Relaxed point defects in NbS3 (P-1)

Each is one defect in a periodic cell, named by the atoms that it adds and removes. Nearby atoms may have rearranged, and its site needn't be the most stable one. Unless it was free, the lattice is the bulk crystal's, which may come from another functional.

Li in place of one Nb atom (LiNb15S48, charge -4), loosely relaxed in r2SCAN+rVV10:
64
Lattice="-1.1456 6.7321 9.1206 -1.143 -6.777 9.1034 9.9891 6.7526 0.0023" pbc="T T T"
S 4.669 2.531 1.716
S 9.645 5.843 1.672
Li 0.697 0.882 3.036
Nb 5.683 4.379 3.218
S 3.265 0.792 3.991
S 8.084 7.546 4.003
S 8.183 4.241 4.18
S 3.181 4.258 4.174
S 0.689 2.485 4.938
S 0.701 -0.789 4.96
S 5.701 2.493 4.972
S 5.662 5.935 5.139
Nb 3.12 2.313 5.929
Nb 8.245 9.065 5.938
Nb 3.116 -0.626 5.975
Nb 8.134 2.361 5.953
Nb 3.215 6.077 6.003
Nb 8.265 6.13 5.976
S -0.775 -2.562 7.423
S 2.178 -2.564 7.444
S 4.184 4.15 7.448
S -0.776 4.221 7.44
S 4.342 0.865 7.512
S 2.176 4.221 7.46
S 7.209 4.257 7.479
S 7.026 7.615 7.52
S 7.206 10.91 7.481
S -0.39 0.859 7.57
S 1.796 0.859 7.579
S 7.112 0.854 7.706
S 2.24 7.614 7.733
S 4.297 7.615 7.682
S 5.51 -0.903 10.522
S 5.471 5.836 10.503
S 0.557 -4.062 10.641
S 3.495 -0.911 10.573
S 0.498 -0.841 10.61
S 0.524 5.635 10.556
S 3.453 5.867 10.643
S 0.565 2.476 10.723
S 8.508 2.689 10.687
S 8.472 5.904 10.688
S 8.538 9.276 10.67
S 3.532 2.523 10.786
S 5.543 2.501 10.816
S 5.537 9.271 10.8
Nb -0.456 -2.446 12.328
Nb 4.521 0.637 12.277
Nb -0.473 0.79 12.268
Nb 4.531 4.352 12.335
Nb 4.544 7.393 12.293
Nb -0.454 4.146 12.354
S 2.019 0.776 13.123
S 7.046 7.538 13.13
S 2.043 4.22 13.3
S 7.034 4.234 13.286
S 4.516 2.467 14.08
S -0.454 -0.798 14.225
S -0.454 2.439 14.197
S 4.563 5.912 14.256
Nb 2.088 2.336 15.064
Nb 7.013 6.057 15.112
S 3.041 4.223 16.569
S -1.977 0.841 16.814

Li in place of one Nb atom (LiNb15S48, charge -2), loosely relaxed in r2SCAN+rVV10:
64
Lattice="-1.1456 6.7321 9.1206 -1.143 -6.777 9.1034 9.9891 6.7526 0.0023" pbc="T T T"
S 4.652 2.527 1.711
S 9.648 5.863 1.661
Li 0.671 0.87 3.037
Nb 5.674 4.363 3.219
S 3.234 0.783 3.953
S 8.087 7.54 3.959
S 8.172 4.214 4.149
S 3.172 4.264 4.149
S 0.671 2.461 4.947
S 0.688 -0.782 4.973
S 5.682 2.464 4.985
S 5.656 5.954 5.142
Nb 3.153 -0.669 5.915
Nb 3.157 2.341 5.867
Nb 8.152 2.351 5.941
Nb 8.2 6.081 5.907
Nb 8.177 9.096 5.871
Nb 3.171 6.071 5.985
S -0.804 -2.547 7.414
S 2.16 -2.548 7.409
S -0.807 4.192 7.427
S 2.158 4.192 7.424
S 4.166 4.17 7.428
S 7.18 4.221 7.432
S 7.176 10.926 7.444
S -0.74 0.857 7.578
S 4.19 0.86 7.615
S 7.197 0.845 7.745
S 2.181 0.857 7.67
S 4.237 7.604 7.663
S 7.242 7.596 7.689
S 2.229 7.611 7.761
S 5.505 -0.927 10.518
S 0.516 5.606 10.519
S 5.459 5.817 10.507
S 0.527 -4.093 10.643
S 0.487 -0.859 10.607
S 3.487 -0.934 10.581
S 3.438 5.851 10.635
S 0.559 2.457 10.735
S 8.48 2.696 10.662
S 8.461 5.895 10.681
S 8.535 9.281 10.672
S 3.531 2.524 10.78
S 5.544 2.496 10.822
S 5.518 9.262 10.794
Nb -0.475 -2.469 12.313
Nb 4.518 0.629 12.262
Nb -0.487 0.774 12.264
Nb -0.46 4.161 12.336
Nb 4.519 4.343 12.337
Nb 4.52 7.385 12.278
S 2.013 0.768 13.11
S 7.026 7.529 13.119
S 2.034 4.199 13.274
S 7.017 4.246 13.264
S 4.509 2.437 14.093
S -0.467 -0.813 14.217
S -0.467 2.44 14.179
S 4.542 5.936 14.264
Nb 2.044 2.328 15.049
Nb 7.029 6.052 15.099
S 3.023 4.188 16.554
S -1.932 0.833 16.795

Li in place of one Nb atom (LiNb15S48), loosely relaxed in r2SCAN+rVV10:
64
Lattice="-1.1456 6.7321 9.1206 -1.143 -6.777 9.1034 9.9891 6.7526 0.0023" pbc="T T T"
S 9.689 5.854 1.48
S 4.565 2.572 1.661
Nb 0.673 0.772 3.089
Nb 5.659 4.205 3.278
S 3.175 0.811 3.975
S 8.161 7.561 3.96
S 3.256 4.205 4.154
S 8.163 4.214 4.164
S 0.694 2.464 4.975
S 0.685 -0.788 5.057
S 5.683 2.448 5.064
S 5.683 5.959 5.072
Nb 8.184 2.345 5.945
Nb 3.154 2.352 5.915
Nb 3.148 6.058 5.909
Nb 8.19 6.073 5.948
Nb 8.197 9.109 5.897
Nb 3.164 -0.685 5.954
S -0.805 -2.549 7.442
S -0.779 4.207 7.354
S 2.155 4.206 7.406
S 4.165 4.203 7.437
S 2.186 -2.555 7.468
S 7.18 4.211 7.463
S 7.204 10.957 7.451
S -0.773 0.853 7.636
S 2.189 0.843 7.696
S 4.2 0.846 7.656
S 7.222 0.805 7.697
S 2.184 7.559 7.696
S 4.195 7.551 7.655
S 7.21 7.61 7.682
S 0.515 -4.515 10.427
S 0.528 -0.762 10.584
S 0.488 2.591 10.612
S 3.472 -0.927 10.721
S 5.501 -0.916 10.681
S 3.487 2.531 10.736
S 5.522 2.515 10.676
S 0.564 5.775 10.704
S 3.538 5.843 10.68
S 5.568 5.827 10.745
S 8.48 5.997 10.65
S 5.467 9.271 10.676
S 8.458 9.346 10.681
S 8.53 2.556 10.795
Nb 4.515 0.801 12.246
Nb -0.483 0.888 12.196
Li -0.39 -2.513 12.3
Nb -0.492 4.192 12.343
Nb 4.509 7.561 12.257
Nb 4.519 4.18 12.392
S 2.023 0.827 13.076
S 7.006 7.59 13.081
S 2.017 4.185 13.289
S 6.918 4.185 13.254
S -0.468 -0.816 14.077
S -0.467 2.435 14.168
S 4.512 2.422 14.17
S 4.509 5.936 14.183
Nb 7.043 6.038 15.009
Nb 2.018 2.315 15.063
S 3.05 4.175 16.556
S -1.906 0.778 16.73

Li in place of one Nb atom (LiNb15S48, charge +2), loosely relaxed in r2SCAN+rVV10:
64
Lattice="-1.1456 6.7321 9.1206 -1.143 -6.777 9.1034 9.9891 6.7526 0.0023" pbc="T T T"
S 9.647 5.873 1.631
S 4.636 2.51 1.721
Li 0.748 0.842 3.092
Nb 5.669 4.373 3.182
S 3.23 0.795 4.066
S 8.17 4.22 4.069
S 3.167 4.26 4.071
S 8.098 7.56 4.066
S 0.687 -0.844 4.988
S 0.676 2.514 4.955
S 5.681 2.524 4.992
S 5.66 5.891 5.148
Nb 3.158 -0.855 5.926
Nb 3.162 2.514 5.867
Nb 8.163 2.512 5.928
Nb 8.194 5.904 5.916
Nb 8.169 9.266 5.867
Nb 3.166 5.898 5.993
S -0.783 -2.55 7.505
S 2.165 -2.565 7.534
S -0.759 0.849 7.455
S 2.159 0.844 7.517
S 4.179 0.848 7.507
S -0.782 4.177 7.518
S 2.163 4.18 7.544
S 4.182 4.162 7.528
S 7.192 4.21 7.548
S 7.211 7.595 7.549
S 7.181 0.846 7.602
S 2.196 7.599 7.616
S 4.213 7.597 7.558
S 7.192 10.929 7.561
S 0.525 5.653 10.524
S 5.452 5.866 10.518
S 0.52 -4.11 10.613
S 3.511 -0.881 10.566
S 5.531 -0.872 10.558
S 0.496 -0.825 10.621
S 3.428 5.906 10.65
S 0.546 2.431 10.712
S 8.476 2.664 10.658
S 8.47 5.937 10.674
S 8.52 9.231 10.679
S 3.523 2.513 10.788
S 5.535 2.486 10.818
S 5.502 9.258 10.787
Nb -0.48 -2.472 12.259
Nb 4.514 0.645 12.307
Nb -0.483 0.78 12.311
Nb -0.469 4.153 12.273
Nb 4.516 4.353 12.299
Nb 4.521 7.4 12.32
S 2.018 0.775 13.203
S 2.027 4.202 13.191
S 7.018 4.244 13.188
S 7.023 7.535 13.208
S 4.51 2.499 14.102
S -0.465 -0.877 14.213
S -0.465 2.497 14.175
S 4.544 5.872 14.269
Nb 2.037 2.489 15.042
Nb 7.04 5.889 15.105
S 3.038 4.184 16.649
S -1.94 0.832 16.688

Li in place of one Nb atom (LiNb15S48, charge +4), loosely relaxed in r2SCAN+rVV10:
64
Lattice="-1.1456 6.7321 9.1206 -1.143 -6.777 9.1034 9.9891 6.7526 0.0023" pbc="T T T"
S 9.685 5.888 1.637
S 4.61 2.514 1.663
Li 0.818 0.835 3.081
Nb 5.669 4.214 3.216
S 3.237 0.834 4.079
S 3.174 4.229 4.088
S 8.173 4.192 4.076
S 8.107 7.594 4.07
S 0.697 -0.843 4.976
S 0.684 2.516 4.978
S 5.688 2.527 5.085
S 5.667 5.891 5.093
Nb 3.153 -0.858 5.916
Nb 3.149 2.517 5.916
Nb 8.207 5.907 5.899
Nb 8.198 9.269 5.907
Nb 8.192 2.516 5.966
Nb 3.168 5.899 5.98
S -0.77 -2.528 7.512
S -0.752 0.834 7.468
S 2.157 0.829 7.531
S 4.176 0.828 7.533
S -0.77 4.198 7.518
S 2.175 -2.551 7.56
S 7.187 0.839 7.611
S 2.167 4.202 7.561
S 4.186 4.181 7.551
S 7.207 4.229 7.563
S 2.193 7.579 7.625
S 4.21 7.579 7.582
S 7.22 7.583 7.555
S 7.206 10.949 7.583
S 0.548 5.625 10.516
S 0.52 -4.116 10.587
S 0.508 -0.833 10.642
S 3.515 -0.877 10.722
S 5.541 -0.877 10.708
S 0.549 2.422 10.691
S 3.531 2.513 10.715
S 8.484 2.656 10.665
S 5.482 5.87 10.693
S 8.479 5.94 10.684
S 8.526 9.242 10.66
S 5.491 9.259 10.708
S 5.558 2.489 10.751
S 3.441 5.904 10.783
Nb -0.477 -2.494 12.264
Nb -0.48 0.81 12.308
Nb 4.522 0.805 12.345
Nb -0.458 4.13 12.272
Nb 4.52 4.195 12.329
Nb 4.523 7.564 12.355
S 2.026 0.805 13.215
S 2.035 4.169 13.205
S 7.018 4.219 13.197
S 7.023 7.57 13.216
S -0.461 -0.874 14.196
S -0.456 2.5 14.195
S 4.52 2.502 14.193
S 4.542 5.871 14.21
Nb 2.024 2.491 15.089
Nb 7.046 5.896 15.088
S -1.935 0.816 16.701
S 3.048 4.201 16.659

Li in place of one Nb atom (LiNb15S48, charge -3, atomic moments summing to 0.9 μB), loosely relaxed in r2SCAN+rVV10:
64
Lattice="-1.1456 6.7321 9.1206 -1.143 -6.777 9.1034 9.9891 6.7526 0.0023" pbc="T T T"
S 4.666 2.526 1.716
S 9.65 5.851 1.685
Li 0.713 0.903 3.048
Nb 5.685 4.375 3.214
S 3.251 0.787 4.017
S 8.101 7.548 4.031
S 8.179 4.232 4.169
S 3.18 4.258 4.164
S 0.685 2.498 4.94
S 0.699 -0.81 4.962
S 5.694 2.497 4.976
S 5.667 5.921 5.142
Nb 3.124 2.348 5.933
Nb 8.236 9.112 5.944
Nb 3.116 -0.672 5.985
Nb 8.137 2.363 5.954
Nb 3.209 6.066 6.004
Nb 8.259 6.079 5.985
S -0.777 -2.574 7.451
S 2.175 -2.578 7.468
S -0.384 0.855 7.513
S 1.778 0.854 7.528
S 4.349 0.862 7.468
S -0.775 4.226 7.466
S 2.173 4.22 7.48
S 4.182 4.154 7.463
S 7.206 4.243 7.495
S 7.023 7.612 7.475
S 7.206 10.918 7.501
S 7.122 0.85 7.706
S 2.232 7.608 7.73
S 4.279 7.609 7.683
S 5.52 -0.902 10.528
S 5.461 5.837 10.508
S 3.505 -0.904 10.574
S 0.492 -0.844 10.604
S 0.524 5.627 10.557
S 0.548 -4.085 10.655
S 0.569 2.464 10.722
S 8.5 2.703 10.671
S 3.441 5.869 10.653
S 8.466 5.916 10.687
S 8.542 9.267 10.66
S 3.543 2.514 10.783
S 5.553 2.494 10.828
S 5.534 9.263 10.805
Nb -0.463 -2.443 12.319
Nb 4.527 0.635 12.287
Nb -0.474 0.788 12.272
Nb -0.454 4.135 12.346
Nb 4.528 4.348 12.332
Nb 4.537 7.392 12.301
S 2.022 0.771 13.127
S 7.04 7.535 13.136
S 2.041 4.208 13.294
S 7.03 4.238 13.277
S 4.52 2.47 14.085
S -0.457 -0.804 14.225
S -0.456 2.437 14.2
S 4.556 5.901 14.26
Nb 2.082 2.335 15.066
Nb 7.016 6.046 15.114
S 3.039 4.21 16.584
S -1.972 0.838 16.81

Li in place of one Nb atom (LiNb15S48, charge -1, atomic moments summing to 0.9 μB), loosely relaxed in r2SCAN+rVV10:
64
Lattice="-1.1456 6.7321 9.1206 -1.143 -6.777 9.1034 9.9891 6.7526 0.0023" pbc="T T T"
S 4.649 2.527 1.707
S 9.652 5.874 1.656
Li 0.688 0.87 3.058
Nb 5.664 4.362 3.211
S 3.231 0.784 3.963
S 8.095 7.55 4.006
S 8.174 4.207 4.109
S 3.169 4.263 4.148
S 0.662 2.478 4.949
S 0.682 -0.802 4.977
S 5.684 2.471 4.985
S 5.662 5.937 5.144
Nb 3.153 -0.671 5.924
Nb 3.153 2.342 5.874
Nb 8.158 2.396 5.932
Nb 8.201 5.987 5.902
Nb 8.171 9.189 5.86
Nb 3.172 6.068 5.992
S 2.162 -2.553 7.417
S 2.159 4.193 7.432
S 4.165 4.167 7.432
S -0.8 -2.556 7.465
S -0.738 0.856 7.491
S -0.801 4.195 7.475
S 7.179 4.211 7.471
S 7.177 10.936 7.491
S 4.185 0.86 7.622
S 7.235 7.595 7.609
S 7.195 0.846 7.699
S 2.176 0.856 7.675
S 4.239 7.601 7.667
S 2.232 7.61 7.768
S 5.515 -0.919 10.53
S 0.519 5.606 10.52
S 5.453 5.821 10.507
S 0.516 -4.114 10.65
S 0.487 -0.855 10.606
S 3.497 -0.922 10.573
S 8.472 2.71 10.643
S 3.432 5.858 10.633
S 0.561 2.445 10.728
S 8.46 5.913 10.68
S 8.536 9.273 10.669
S 3.528 2.52 10.791
S 5.54 2.491 10.825
S 5.514 9.257 10.794
Nb -0.471 -2.468 12.3
Nb 4.516 0.628 12.272
Nb -0.485 0.777 12.273
Nb -0.451 4.155 12.321
Nb 4.507 4.349 12.33
Nb 4.515 7.384 12.282
S 2.015 0.768 13.119
S 7.025 7.53 13.141
S 7.016 4.253 13.227
S 2.033 4.198 13.277
S 4.515 2.452 14.094
S -0.468 -0.824 14.216
S -0.466 2.448 14.179
S 4.545 5.927 14.267
Nb 2.045 2.327 15.057
Nb 7.034 6.006 15.098
S 3.023 4.189 16.56
S -1.931 0.833 16.761

Li in place of one Nb atom (LiNb15S48, charge +1, atomic moments summing to 0.9 μB), loosely relaxed in r2SCAN+rVV10:
64
Lattice="-1.1456 6.7321 9.1206 -1.143 -6.777 9.1034 9.9891 6.7526 0.0023" pbc="T T T"
S 4.606 2.542 1.631
S 9.666 5.829 1.601
Li 0.724 0.851 2.997
Nb 5.655 4.206 3.239
S 3.23 0.833 3.961
S 8.094 7.593 3.99
S 3.173 4.233 4.149
S 8.164 4.179 4.099
S 0.68 -0.802 4.942
S 0.667 2.471 4.947
S 5.681 2.476 5.064
S 5.663 5.931 5.07
Nb 3.139 -0.682 5.898
Nb 3.135 2.346 5.9
Nb 8.182 2.397 5.95
Nb 8.206 5.986 5.87
Nb 8.198 9.185 5.879
Nb 3.17 6.062 5.972
S 2.159 -2.547 7.424
S 2.156 4.202 7.432
S 4.163 4.18 7.449
S -0.793 -2.542 7.451
S -0.738 0.831 7.493
S -0.794 4.208 7.456
S 7.188 4.224 7.471
S 7.186 10.951 7.492
S 4.178 0.83 7.618
S 7.235 7.579 7.594
S 2.166 0.827 7.665
S 7.191 0.836 7.685
S 4.235 7.577 7.67
S 2.225 7.577 7.764
S 0.545 5.626 10.544
S 0.512 -4.094 10.603
S 0.504 -0.853 10.628
S 8.471 2.692 10.637
S 3.505 -0.904 10.704
S 5.531 -0.9 10.693
S 0.542 2.447 10.67
S 3.52 2.538 10.703
S 5.549 2.51 10.737
S 5.477 5.843 10.671
S 8.477 5.91 10.671
S 5.487 9.283 10.684
S 8.519 9.263 10.653
S 3.438 5.874 10.76
Nb -0.473 -2.492 12.291
Nb -0.485 0.81 12.258
Nb 4.512 0.805 12.286
Nb -0.452 4.124 12.299
Nb 4.507 7.565 12.288
Nb 4.508 4.197 12.357
S 2.017 0.808 13.12
S 7.016 7.568 13.132
S 7.01 4.227 13.224
S 2.037 4.164 13.27
S -0.468 -0.825 14.186
S -0.465 2.448 14.184
S 4.516 2.458 14.174
S 4.535 5.921 14.19
Nb 2.026 2.327 15.082
Nb 7.034 6.008 15.07
S 3.021 4.206 16.564
S -1.935 0.812 16.761

Li in place of one Nb atom (LiNb15S48, charge +4), relaxed in HSE06:
64
Lattice="-1.1456 6.7321 9.1206 -1.143 -6.777 9.1034 9.9891 6.7526 0.0023" pbc="T T T"
S 4.62 2.516 1.697
S 9.69 5.848 1.687
Li 0.801 0.836 3.09
Nb 5.669 4.211 3.237
S 3.243 0.833 4.078
S 3.175 4.237 4.082
S 8.172 4.184 4.071
S 8.099 7.594 4.074
S 0.697 -0.858 4.955
S 0.683 2.525 4.954
S 5.686 2.529 5.092
S 5.667 5.89 5.095
Nb 3.151 -0.865 5.893
Nb 3.145 2.526 5.89
Nb 8.208 5.895 5.882
Nb 8.203 9.278 5.887
Nb 8.194 2.509 5.952
Nb 3.168 5.907 5.964
S -0.759 0.833 7.42
S 2.179 -2.552 7.518
S -0.779 -2.535 7.483
S 2.155 0.83 7.466
S 4.157 0.83 7.481
S -0.779 4.202 7.486
S 2.171 4.203 7.519
S 4.172 4.183 7.512
S 7.215 4.227 7.527
S 7.231 7.583 7.505
S 7.215 10.949 7.543
S 7.193 0.839 7.574
S 2.198 7.58 7.586
S 4.198 7.579 7.552
S 0.549 5.604 10.592
S 0.513 -4.087 10.66
S 0.502 -0.812 10.662
S 0.547 2.411 10.716
S 8.487 2.684 10.723
S 5.477 5.872 10.745
S 8.492 5.954 10.698
S 8.54 9.222 10.674
S 5.483 9.258 10.748
S 3.531 -0.876 10.765
S 5.539 -0.876 10.763
S 3.546 2.51 10.758
S 5.555 2.491 10.796
S 3.461 5.901 10.826
Nb -0.477 -2.449 12.272
Nb -0.48 0.804 12.321
Nb -0.46 4.094 12.282
Nb 4.523 0.806 12.368
Nb 4.522 4.193 12.354
Nb 4.525 7.569 12.377
S 2.029 0.806 13.215
S 2.039 4.161 13.201
S 7.018 4.225 13.195
S 7.021 7.569 13.216
S -0.461 -0.87 14.204
S -0.456 2.494 14.203
S 4.521 2.503 14.203
S 4.54 5.872 14.211
Nb 2.025 2.482 15.072
Nb 7.045 5.902 15.074
S 3.034 4.2 16.623
S -1.947 0.815 16.673

Li in place of one Nb atom (LiNb15S48, charge +2), relaxed in HSE06:
64
Lattice="-1.1456 6.7321 9.1206 -1.143 -6.777 9.1034 9.9891 6.7526 0.0023" pbc="T T T"
S 9.652 5.843 1.679
S 4.647 2.514 1.77
Li 0.74 0.846 3.099
Nb 5.668 4.38 3.203
S 3.236 0.79 4.066
S 8.173 4.219 4.064
S 3.166 4.271 4.068
S 8.094 7.554 4.072
S 0.674 2.523 4.932
S 0.687 -0.858 4.975
S 5.682 2.525 4.981
S 5.659 5.891 5.15
Nb 3.161 2.521 5.84
Nb 8.172 9.275 5.844
Nb 3.157 -0.861 5.907
Nb 8.162 2.506 5.908
Nb 8.194 5.895 5.903
Nb 3.166 5.903 5.982
S -0.769 0.852 7.409
S -0.794 -2.559 7.475
S 2.174 -2.571 7.493
S 2.161 0.847 7.457
S 4.163 0.85 7.46
S -0.796 4.177 7.486
S 2.172 4.177 7.506
S 4.173 4.159 7.49
S 7.199 4.207 7.513
S 4.202 7.598 7.528
S 7.219 7.6 7.497
S 7.196 10.926 7.522
S 7.184 0.85 7.562
S 2.203 7.602 7.577
S 3.524 -0.878 10.604
S 5.525 -0.871 10.6
S 0.489 -0.81 10.632
S 0.52 5.63 10.592
S 5.448 5.87 10.56
S 0.516 -4.083 10.683
S 8.484 2.69 10.717
S 3.446 5.902 10.679
S 8.481 5.951 10.682
S 8.532 9.219 10.71
S 0.543 2.42 10.752
S 3.536 2.51 10.842
S 5.497 9.257 10.846
S 5.531 2.49 10.874
Nb -0.48 -2.421 12.271
Nb 4.515 0.639 12.327
Nb -0.482 0.755 12.325
Nb -0.471 4.136 12.292
Nb 4.515 4.361 12.318
Nb 4.524 7.395 12.338
S 2.017 0.765 13.202
S 2.024 4.2 13.187
S 7.02 4.256 13.183
S 7.025 7.527 13.208
S 4.51 2.501 14.091
S -0.465 -0.875 14.227
S -0.465 2.491 14.179
S 4.543 5.872 14.268
Nb 2.041 2.479 15.02
Nb 7.039 5.893 15.094
S 3.029 4.178 16.608
S -1.955 0.834 16.658

Li in place of one Nb atom (LiNb15S48, charge +1, atomic moments summing to 0.8 μB), relaxed in HSE06:
64
Lattice="-1.1456 6.7321 9.1206 -1.143 -6.777 9.1034 9.9891 6.7526 0.0023" pbc="T T T"
S 4.612 2.547 1.669
S 9.67 5.789 1.653
Li 0.717 0.847 3.011
Nb 5.654 4.2 3.267
S 3.235 0.833 3.962
S 8.084 7.595 3.99
S 8.163 4.164 4.111
S 3.176 4.238 4.16
S 0.672 -0.811 4.921
S 0.659 2.475 4.924
S 5.68 2.468 5.072
S 5.668 5.934 5.071
Nb 3.137 -0.677 5.879
Nb 3.131 2.339 5.881
Nb 8.182 2.361 5.937
Nb 8.206 5.98 5.851
Nb 8.201 9.194 5.86
Nb 3.172 6.069 5.957
S -0.8 -2.549 7.396
S 2.162 -2.55 7.366
S -0.74 0.832 7.443
S -0.802 4.217 7.403
S 2.158 4.203 7.373
S 4.15 4.18 7.399
S 7.195 4.219 7.41
S 7.193 10.956 7.429
S 7.246 7.582 7.548
S 2.167 0.828 7.623
S 4.162 0.83 7.58
S 4.225 7.577 7.639
S 7.198 0.837 7.665
S 2.232 7.578 7.726
S 0.501 -0.841 10.649
S 0.54 5.603 10.617
S 0.503 -4.072 10.673
S 0.543 2.439 10.696
S 3.535 2.542 10.746
S 8.474 2.721 10.7
S 5.467 5.841 10.718
S 8.493 5.922 10.684
S 8.536 9.249 10.667
S 5.475 9.286 10.723
S 3.52 -0.908 10.751
S 5.527 -0.903 10.75
S 5.543 2.519 10.779
S 3.454 5.867 10.801
Nb -0.474 -2.449 12.306
Nb -0.482 0.803 12.265
Nb 4.511 0.808 12.305
Nb -0.454 4.089 12.318
Nb 4.51 7.568 12.303
Nb 4.509 4.2 12.384
S 2.024 0.808 13.123
S 7.015 7.569 13.123
S 7.009 4.24 13.236
S 2.04 4.157 13.281
S -0.467 -0.809 14.191
S -0.464 2.432 14.193
S 4.522 2.458 14.181
S 4.534 5.931 14.191
Nb 2.028 2.319 15.067
Nb 7.032 6.043 15.057
S 3.008 4.205 16.514
S -1.947 0.813 16.747

Li in place of one Nb atom (LiNb15S48), relaxed in HSE06:
64
Lattice="-1.1456 6.7321 9.1206 -1.143 -6.777 9.1034 9.9891 6.7526 0.0023" pbc="T T T"
S 9.612 5.635 1.546
S 4.6 2.548 1.688
S 6.698 5.885 1.67
Li 0.707 0.825 3.028
Nb 5.664 4.212 3.277
S 3.245 0.841 3.946
S 8.078 7.59 3.94
S 3.188 4.247 4.167
S 8.147 4.173 4.158
S 0.667 -0.794 4.916
S 0.689 2.459 4.925
S 5.678 2.462 5.066
S 5.656 5.961 5.066
Nb 3.133 -0.669 5.862
Nb 3.137 2.343 5.873
Nb 8.17 2.332 5.94
Nb 3.172 6.085 5.948
Nb 8.202 6.082 5.861
Nb 8.214 9.091 5.861
S -0.807 -2.546 7.34
S 2.159 -2.538 7.353
S -0.806 4.202 7.359
S 2.163 4.214 7.367
S 4.157 4.19 7.387
S 7.193 4.229 7.386
S 7.194 10.932 7.38
S -0.747 0.828 7.535
S 2.167 0.833 7.609
S 4.163 0.828 7.57
S 4.222 7.594 7.628
S 7.251 7.59 7.622
S 7.192 0.82 7.685
S 2.228 7.594 7.716
S 0.552 -3.948 10.585
S 0.475 2.496 10.64
S 3.543 -0.918 10.725
S 0.551 -0.814 10.691
S 3.51 2.546 10.75
S 5.52 2.543 10.726
S 0.491 5.745 10.715
S 5.497 5.85 10.727
S 8.547 5.872 10.651
S 8.469 9.211 10.724
S 5.47 9.305 10.717
S 8.545 2.597 10.778
S 3.488 5.849 10.769
Nb -0.452 -2.459 12.315
Nb -0.48 0.806 12.257
Nb 4.516 0.822 12.28
Nb -0.486 4.092 12.327
Nb 4.517 7.565 12.291
Nb 4.523 4.193 12.381
S 2.02 0.82 13.107
S 7.016 7.559 13.109
S 2.031 4.164 13.263
S 7.019 4.219 13.254
S -0.463 -0.804 14.188
S -0.473 2.427 14.191
S 4.513 2.447 14.173
S 4.533 5.933 14.179
Nb 2.024 2.329 15.051
Nb 7.029 6.051 15.053
S 3.007 4.212 16.496
S -1.954 0.802 16.764

Li in place of one Nb atom (LiNb15S48, charge -1, atomic moments summing to 0.8 μB), relaxed in HSE06:
64
Lattice="-1.1456 6.7321 9.1206 -1.143 -6.777 9.1034 9.9891 6.7526 0.0023" pbc="T T T"
S 9.655 5.835 1.698
S 4.653 2.531 1.761
Li 0.684 0.867 3.065
Nb 5.662 4.368 3.237
S 3.233 0.779 3.965
S 8.087 7.546 4.007
S 8.176 4.201 4.123
S 3.169 4.273 4.159
S 0.655 2.481 4.924
S 0.676 -0.81 4.963
S 5.685 2.462 4.976
S 5.666 5.938 5.147
Nb 8.175 9.196 5.835
Nb 3.154 -0.666 5.907
Nb 3.152 2.337 5.853
Nb 8.157 2.36 5.916
Nb 8.199 5.985 5.887
Nb 3.173 6.074 5.98
S -0.806 -2.566 7.407
S 2.168 -2.556 7.361
S -0.744 0.862 7.445
S -0.812 4.2 7.42
S 2.165 4.192 7.377
S 4.156 4.165 7.383
S 7.188 4.204 7.412
S 7.181 10.94 7.426
S 2.18 0.86 7.63
S 4.172 0.861 7.586
S 4.229 7.602 7.639
S 7.242 7.603 7.562
S 7.199 0.849 7.676
S 2.238 7.612 7.728
S 5.445 5.823 10.549
S 3.513 -0.922 10.61
S 5.512 -0.92 10.582
S 0.483 -0.844 10.618
S 0.515 5.583 10.592
S 0.507 -4.09 10.716
S 8.477 2.734 10.706
S 3.446 5.853 10.664
S 8.476 5.923 10.685
S 8.552 9.261 10.703
S 0.561 2.438 10.772
S 3.538 2.519 10.849
S 5.502 9.261 10.849
S 5.533 2.496 10.879
Nb -0.472 -2.419 12.313
Nb 4.514 0.622 12.293
Nb -0.481 0.749 12.284
Nb -0.453 4.139 12.349
Nb 4.516 7.378 12.297
Nb 4.509 4.357 12.353
S 2.019 0.758 13.124
S 7.028 7.521 13.132
S 7.018 4.268 13.237
S 2.032 4.197 13.287
S 4.519 2.451 14.083
S -0.467 -0.811 14.227
S -0.465 2.433 14.184
S 4.544 5.936 14.265
Nb 2.049 2.319 15.038
Nb 7.033 6.039 15.085
S 3.014 4.188 16.508
S -1.946 0.836 16.747

Li in place of one Nb atom (LiNb15S48, charge -2), relaxed in HSE06:
64
Lattice="-1.1456 6.7321 9.1206 -1.143 -6.777 9.1034 9.9891 6.7526 0.0023" pbc="T T T"
S 9.656 5.828 1.697
S 4.661 2.532 1.76
Li 0.67 0.869 3.046
Nb 5.671 4.372 3.243
S 3.241 0.779 3.954
S 8.079 7.537 3.962
S 8.173 4.215 4.16
S 3.171 4.274 4.158
S 0.67 2.462 4.924
S 0.688 -0.79 4.96
S 5.683 2.458 4.972
S 5.655 5.96 5.143
Nb 3.153 2.337 5.845
Nb 3.155 -0.664 5.899
Nb 8.151 2.343 5.919
Nb 8.199 6.088 5.895
Nb 8.182 9.093 5.851
Nb 3.173 6.076 5.974
S -0.811 -2.554 7.362
S 2.168 -2.554 7.356
S -0.816 4.195 7.378
S 2.167 4.193 7.373
S 4.159 4.167 7.377
S 7.189 4.22 7.381
S 7.183 10.926 7.389
S -0.747 0.862 7.542
S 2.182 0.86 7.622
S 4.175 0.862 7.578
S 4.227 7.604 7.632
S 7.251 7.603 7.646
S 7.197 0.849 7.701
S 2.236 7.613 7.723
S 5.453 5.819 10.549
S 3.503 -0.933 10.612
S 5.502 -0.926 10.567
S 0.477 -0.85 10.618
S 0.516 5.578 10.588
S 0.52 -4.069 10.706
S 8.489 2.72 10.717
S 3.455 5.845 10.665
S 8.473 5.905 10.69
S 8.547 9.27 10.715
S 0.554 2.446 10.781
S 3.537 2.523 10.838
S 5.532 2.502 10.874
S 5.511 9.264 10.853
Nb -0.476 -2.422 12.326
Nb 4.514 0.622 12.279
Nb -0.487 0.743 12.28
Nb 4.523 7.378 12.292
Nb -0.46 4.152 12.365
Nb 4.52 4.351 12.359
S 2.011 0.759 13.115
S 7.028 7.521 13.121
S 2.034 4.197 13.286
S 7.017 4.256 13.273
S 4.506 2.433 14.083
S -0.468 -0.805 14.229
S -0.467 2.429 14.183
S 4.542 5.94 14.261
Nb 2.047 2.319 15.031
Nb 7.028 6.059 15.085
S 3.015 4.188 16.501
S -1.948 0.839 16.763
